Relaxed structures: R-3m Sb(0001) on Im-3m W(110)

3 cells of Sb(0001) on 7 of W(110), with [1-210] along [1-10]; the film is strained by +3.2% and −1.7% in the plane and −1.1% along its normal. The learned potential PET-MAD placed the film on the substrate, for up to three pairs of terminations. DFT then relaxed up to 6 Å on each side of the interface, with the rest of the substrate held and the rest of the film rigid, and the same atoms of each slab alone.

The interface (Sb24W42), relaxed in r2SCAN+rVV10:
66
Lattice="-3.6475 2.5792 0 -8.2069 -7.7376 0 0 0 40.32" pbc="T T F"
W -10.03 -6.445 7.124
W -7.294 -6.445 7.124
W -8.206 -3.866 7.124
W -5.47 -3.866 7.124
W -6.382 -1.287 7.124
W -3.647 -1.287 7.124
W -4.559 1.292 7.124
W -8.206 -7.736 9.275
W -9.118 -5.157 9.275
W -6.382 -5.157 9.275
W -7.294 -2.578 9.275
W -4.558 -2.578 9.275
W -5.47 0.001 9.275
W -2.734 0.001 9.275
W -7.295 -6.448 11.503
W -8.207 -3.869 11.503
W -5.471 -3.869 11.503
W -6.383 -1.29 11.503
W -3.648 -1.29 11.503
W -4.559 1.29 11.503
W -1.824 1.29 11.503
W -9.122 -5.166 13.739
W -6.384 -5.163 13.739
W -7.293 -2.583 13.737
W -4.555 -2.582 13.746
W -5.472 -0.002 13.747
W -2.74 -0.005 13.747
W -3.65 2.572 13.744
W -7.294 -6.451 15.961
W -8.212 -3.887 15.969
W -5.462 -3.867 15.96
W -6.38 -1.301 15.991
W -3.653 -1.297 15.995
W -4.562 1.287 15.983
W -1.826 1.283 15.986
W -6.397 -5.155 18.127
W -7.31 -2.623 18.145
W -11.841 -5.166 18.163
W -9.121 -5.17 18.188
W -4.545 -2.63 18.195
W -5.479 -0.003 18.187
W -2.774 -0.003 18.192
Sb -5.983 -1.649 20.459
Sb -1.39 -0.368 20.537
Sb -9.824 -3.608 20.623
Sb -8.603 -5.893 22.204
Sb -4.699 -4.13 22.19
Sb -4.258 0.051 22.227
Sb -11.115 -5.542 24.23
Sb -7.139 -3.779 24.183
Sb -3.037 -2.187 24.183
Sb -9.627 -3.521 25.766
Sb -5.675 -1.801 25.766
Sb -1.724 -0.082 25.766
Sb -8.524 -5.829 28.001
Sb -4.573 -4.109 28.001
Sb -4.269 0.189 28.001
Sb -11.036 -5.514 29.475
Sb -7.085 -3.794 29.475
Sb -3.133 -2.075 29.475
Sb -9.578 -3.449 31.791
Sb -5.626 -1.73 31.791
Sb -1.675 -0.01 31.791
Sb -8.445 -5.716 33.276
Sb -4.494 -3.997 33.276
Sb -4.19 0.302 33.276

The strained slab of R-3m Sb(0001) alone (Sb24), relaxed in r2SCAN+rVV10:
24
Lattice="-3.6475 2.5792 0 -8.2069 -7.7376 0 0 0 25.92" pbc="T T F"
Sb -9.676 -3.663 6.545
Sb -5.725 -1.943 6.545
Sb -1.773 -0.224 6.546
Sb -8.549 -5.938 8.057
Sb -4.598 -4.219 8.058
Sb -4.294 0.08 8.058
Sb -11.046 -5.594 10.343
Sb -7.094 -3.875 10.343
Sb -3.143 -2.156 10.343
Sb -9.612 -3.566 11.845
Sb -5.661 -1.847 11.845
Sb -1.709 -0.128 11.845
Sb -8.51 -5.874 14.08
Sb -4.558 -4.155 14.08
Sb -4.254 0.144 14.08
Sb -11.022 -5.559 15.554
Sb -7.07 -3.84 15.554
Sb -3.119 -2.121 15.554
Sb -9.563 -3.495 17.87
Sb -5.612 -1.776 17.87
Sb -1.66 -0.056 17.87
Sb -8.431 -5.762 19.355
Sb -4.479 -4.043 19.355
Sb -4.176 0.256 19.355
